Relaxed structures: Cmcm Nb2B3(010) on P63/mmc AuSn(10-10)

7 cells of Nb2B3(010) on 3 of AuSn(10-10), with [20-1] along [1-21-3]; the film is strained by +4.0% and −3.2% in the plane and +0.1% along its normal. The learned potential PET-MAD placed the film on the substrate, for up to three pairs of terminations. DFT then relaxed up to 6 Å on each side of the interface, with the rest of the substrate held and the rest of the film rigid, and the same atoms of each slab alone.

The interface (24 Au, 84 B, 56 Nb and 24 Sn atoms), relaxed in r2SCAN+rVV10:
188
Lattice="4.3343 5.5855 0 -8.6686 5.5855 0 0 0 46.08" pbc="T T F"
Sn 0.019 1.395 6.683
Sn -4.315 6.981 6.683
Sn 0.019 6.981 6.683
Au -2.148 2.8 7.825
Au -6.484 5.575 7.833
Au -2.15 5.575 7.833
Au 2.185 5.575 7.833
Au -6.482 8.386 7.825
Au -2.148 8.386 7.825
Sn -4.316 4.188 8.939
Sn 0.018 4.188 8.939
Sn -4.316 9.774 8.939
Sn -2.167 1.397 10.322
Sn -6.501 6.983 10.322
Sn -2.167 6.983 10.322
Au 0 0 11.48
Au -4.334 2.793 11.48
Au 0 2.793 11.48
Au -4.334 5.585 11.48
Au 0 5.586 11.48
Au -4.334 8.378 11.48
Sn -6.501 4.189 12.731
Sn -2.167 4.189 12.731
Sn 2.167 4.189 12.731
Sn 0 1.396 13.983
Sn -4.334 6.982 13.983
Sn 0 6.982 13.983
Au -2.136 8.386 15.044
Au 2.082 2.828 15.141
Au -2.218 5.526 15.179
Au -2.171 2.805 15.287
Au -6.405 5.549 15.303
Au 2.118 5.614 15.285
Sn -4.349 9.765 16.37
Sn 0.013 4.258 16.704
Sn -4.283 4.211 16.797
Sn -1.791 7.089 17.421
Sn -6.859 7.076 17.553
Sn -2.196 1.49 17.762
Au -4.286 7.983 18.426
Au -0.159 3.499 19.393
Au 0.027 6.141 19.379
Au -0.188 0.859 19.507
Au -3.532 3.144 19.641
Sn 2.94 4.118 19.913
Sn -2.964 5.776 19.884
Sn -2.213 9.097 19.935
Au -6.023 6.344 20.049
Nb 1.966 6.178 21.817
Nb 1.295 2.934 21.869
Nb -1.686 3.746 21.854
Nb -4.778 4.539 21.949
Nb -7.917 5.346 21.929
Nb -1.062 6.986 21.876
Nb -4.177 7.741 21.878
B -0.506 1.747 22.687
B -3.559 2.574 22.698
B 3.21 4.145 22.671
B 0.143 4.957 22.668
B -2.93 5.758 22.696
B -6.052 6.549 22.706
B -2.334 8.949 22.71
B 1.681 4.56 23.525
B -1.402 5.352 23.544
B -2.03 2.161 23.558
B -4.499 6.163 23.581
B -7.607 6.939 23.584
B -0.785 8.546 23.595
B -3.894 9.335 23.57
Nb -0.17 3.353 24.492
Nb -3.263 4.166 24.511
Nb -6.362 4.961 24.518
Nb 3.535 5.746 24.495
Nb 0.448 6.549 24.492
Nb -2.648 7.35 24.501
Nb -5.749 8.143 24.5
B -2.028 2.161 25.395
B 1.683 4.557 25.385
B -1.406 5.356 25.392
B -4.506 6.156 25.404
B -7.606 6.948 25.399
B -0.787 8.544 25.404
B -3.892 9.341 25.397
B -0.485 1.762 26.29
B -3.575 2.558 26.292
B 0.137 4.955 26.29
B -2.955 5.756 26.294
B -6.054 6.555 26.296
B -2.34 8.943 26.295
B -5.438 9.743 26.29
Nb 1.375 2.96 27.188
Nb -1.72 3.758 27.188
Nb -4.816 4.556 27.188
Nb -7.912 5.354 27.188
Nb 1.995 6.152 27.188
Nb -1.101 6.95 27.188
Nb -4.197 7.748 27.188
B -0.482 1.763 28.093
B -3.578 2.561 28.093
B 0.137 4.955 28.093
B -2.959 5.753 28.093
B -6.055 6.551 28.093
B -2.34 8.944 28.093
B -5.436 9.742 28.093
B -2.03 2.162 29.061
B 1.685 4.555 29.061
B -1.411 5.353 29.061
B -4.507 6.151 29.061
B -7.603 6.949 29.061
B -0.792 8.545 29.061
B -3.888 9.343 29.061
Nb -0.173 3.358 29.791
Nb -3.269 4.156 29.791
Nb -6.365 4.954 29.791
Nb 3.542 5.752 29.791
Nb 0.447 6.55 29.791
Nb -2.649 7.348 29.791
Nb -5.745 8.146 29.791
Nb -2.03 2.161 31.638
Nb 1.685 4.555 31.638
Nb -1.411 5.353 31.638
Nb -4.507 6.151 31.638
Nb -7.603 6.949 31.638
Nb -0.792 8.545 31.638
Nb -3.888 9.343 31.638
B -0.172 3.358 32.369
B -3.268 4.156 32.369
B -6.364 4.954 32.369
B 3.543 5.752 32.369
B 0.447 6.55 32.369
B -2.649 7.347 32.369
B -5.745 8.145 32.369
B 1.376 2.96 33.338
B -1.72 3.758 33.338
B -4.816 4.556 33.338
B -7.912 5.354 33.338
B 1.995 6.152 33.338
B -1.101 6.95 33.338
B -4.197 7.748 33.338
Nb -0.482 1.763 34.241
Nb -3.578 2.561 34.241
Nb 0.137 4.955 34.241
Nb -2.959 5.753 34.241
Nb -6.054 6.551 34.241
Nb -2.339 8.945 34.241
Nb -5.435 9.743 34.241
B 1.375 2.959 35.122
B -1.721 3.757 35.122
B -4.817 4.555 35.122
B -7.913 5.353 35.122
B 1.994 6.151 35.122
B -1.102 6.949 35.122
B -4.198 7.746 35.122
B -0.174 3.357 36.015
B -3.269 4.155 36.015
B -6.365 4.953 36.015
B 3.542 5.751 36.015
B 0.446 6.549 36.015
B -2.65 7.347 36.015
B -5.746 8.145 36.015
Nb -2.03 2.161 36.9
Nb 1.685 4.555 36.9
Nb -1.411 5.353 36.9
Nb -4.507 6.151 36.9
Nb -7.603 6.949 36.9
Nb -0.792 8.544 36.9
Nb -3.888 9.342 36.9
B -0.172 3.356 37.81
B -3.268 4.154 37.81
B -6.364 4.952 37.81
B 3.543 5.75 37.81
B 0.447 6.548 37.81
B -2.649 7.346 37.81
B -5.745 8.144 37.81
B 1.377 2.954 38.755
B -1.719 3.752 38.755
B -4.815 4.549 38.755
B -7.911 5.347 38.755
B 1.996 6.145 38.755
B -1.1 6.943 38.755
B -4.196 7.741 38.755
Nb -0.48 1.759 39.456
Nb -3.576 2.557 39.456
Nb 0.139 4.95 39.456
Nb -2.957 5.748 39.456
Nb -6.053 6.546 39.456
Nb -2.338 8.94 39.456
Nb -5.434 9.738 39.456

The strained slab of Cmcm Nb2B3(010) alone (84 B and 56 Nb atoms), relaxed in r2SCAN+rVV10:
140
Lattice="4.3343 5.5855 0 -8.6686 5.5855 0 0 0 30.72" pbc="T T F"
Nb 1.364 2.985 6.584
Nb -1.731 3.783 6.584
Nb -4.828 4.582 6.584
Nb -7.923 5.379 6.584
Nb 1.983 6.178 6.584
Nb -1.112 6.975 6.584
Nb -4.208 7.773 6.584
B -0.493 1.788 7.288
B -3.589 2.587 7.288
B 3.222 4.182 7.288
B 0.126 4.98 7.288
B -2.97 5.778 7.288
B -6.066 6.576 7.288
B -2.351 8.97 7.288
B 1.055 1.39 8.201
B -2.041 2.188 8.201
B 1.674 4.581 8.2
B -1.422 5.379 8.2
B -4.518 6.177 8.2
B -0.803 8.571 8.2
B -3.899 9.369 8.2
Nb -0.184 3.385 9.145
Nb -3.28 4.183 9.145
Nb -6.376 4.98 9.145
Nb 3.531 5.778 9.145
Nb 0.435 6.576 9.145
Nb -2.661 7.374 9.145
Nb -5.757 8.172 9.145
B 1.054 1.39 10.039
B -2.042 2.188 10.039
B 1.674 4.581 10.039
B -1.422 5.379 10.039
B -4.518 6.177 10.039
B -0.803 8.571 10.039
B -3.899 9.369 10.039
B -0.493 1.789 10.93
B -3.589 2.586 10.93
B 3.222 4.182 10.93
B 0.126 4.98 10.93
B -2.97 5.778 10.93
B -6.066 6.576 10.93
B -2.351 8.97 10.93
Nb 1.364 2.986 11.833
Nb -1.732 3.784 11.833
Nb -4.828 4.581 11.833
Nb -7.924 5.379 11.833
Nb 1.983 6.177 11.833
Nb -1.113 6.975 11.833
Nb -4.209 7.773 11.833
B -0.494 1.789 12.738
B -3.59 2.586 12.738
B 3.221 4.182 12.738
B 0.125 4.98 12.738
B -2.97 5.778 12.738
B -6.066 6.576 12.738
B -2.351 8.97 12.738
B 1.054 1.389 13.706
B -2.042 2.187 13.706
B 1.673 4.581 13.706
B -1.423 5.379 13.706
B -4.518 6.177 13.706
B -0.803 8.57 13.706
B -3.899 9.368 13.706
Nb -0.184 3.384 14.437
Nb -3.28 4.182 14.437
Nb -6.376 4.98 14.437
Nb 3.531 5.778 14.437
Nb 0.435 6.576 14.437
Nb -2.661 7.373 14.437
Nb -5.757 8.171 14.437
Nb 1.054 1.389 16.283
Nb -2.042 2.187 16.283
Nb 1.673 4.581 16.283
Nb -1.423 5.378 16.283
Nb -4.519 6.176 16.283
Nb -0.804 8.57 16.283
Nb -3.899 9.368 16.283
B -0.184 3.383 17.015
B -3.28 4.181 17.015
B -6.375 4.979 17.015
B 3.531 5.777 17.015
B 0.436 6.575 17.015
B -2.66 7.373 17.015
B -5.756 8.171 17.015
B 1.364 2.986 17.983
B -1.732 3.783 17.983
B -4.828 4.581 17.983
B -7.924 5.379 17.983
B 1.983 6.177 17.983
B -1.113 6.975 17.983
B -4.208 7.773 17.983
Nb -0.493 1.789 18.887
Nb -3.589 2.587 18.887
Nb 3.222 4.183 18.887
Nb 0.126 4.98 18.887
Nb -2.97 5.778 18.887
Nb -6.066 6.576 18.887
Nb -2.351 8.97 18.887
B 1.364 2.984 19.767
B -1.732 3.782 19.767
B -4.828 4.58 19.767
B -7.924 5.378 19.767
B 1.983 6.176 19.767
B -1.113 6.974 19.767
B -4.209 7.772 19.767
B -0.185 3.383 20.66
B -3.281 4.181 20.66
B -6.377 4.979 20.66
B 3.53 5.777 20.66
B 0.434 6.574 20.66
B -2.662 7.372 20.66
B -5.758 8.17 20.66
Nb 1.054 1.388 21.545
Nb -2.042 2.186 21.545
Nb 1.673 4.58 21.545
Nb -1.423 5.378 21.545
Nb -4.519 6.176 21.545
Nb -0.804 8.57 21.545
Nb -3.899 9.368 21.545
B -0.184 3.382 22.455
B -3.28 4.179 22.455
B -6.376 4.977 22.455
B 3.531 5.775 22.455
B 0.435 6.573 22.455
B -2.661 7.371 22.455
B -5.756 8.169 22.455
B 1.366 2.979 23.4
B -1.73 3.777 23.4
B -4.826 4.575 23.4
B -7.922 5.373 23.4
B 1.985 6.171 23.4
B -1.111 6.969 23.4
B -4.207 7.766 23.4
Nb -0.492 1.784 24.101
Nb -3.588 2.582 24.101
Nb 3.223 4.178 24.101
Nb 0.127 4.976 24.101
Nb -2.968 5.774 24.101
Nb -6.064 6.572 24.101
Nb -2.349 8.965 24.101
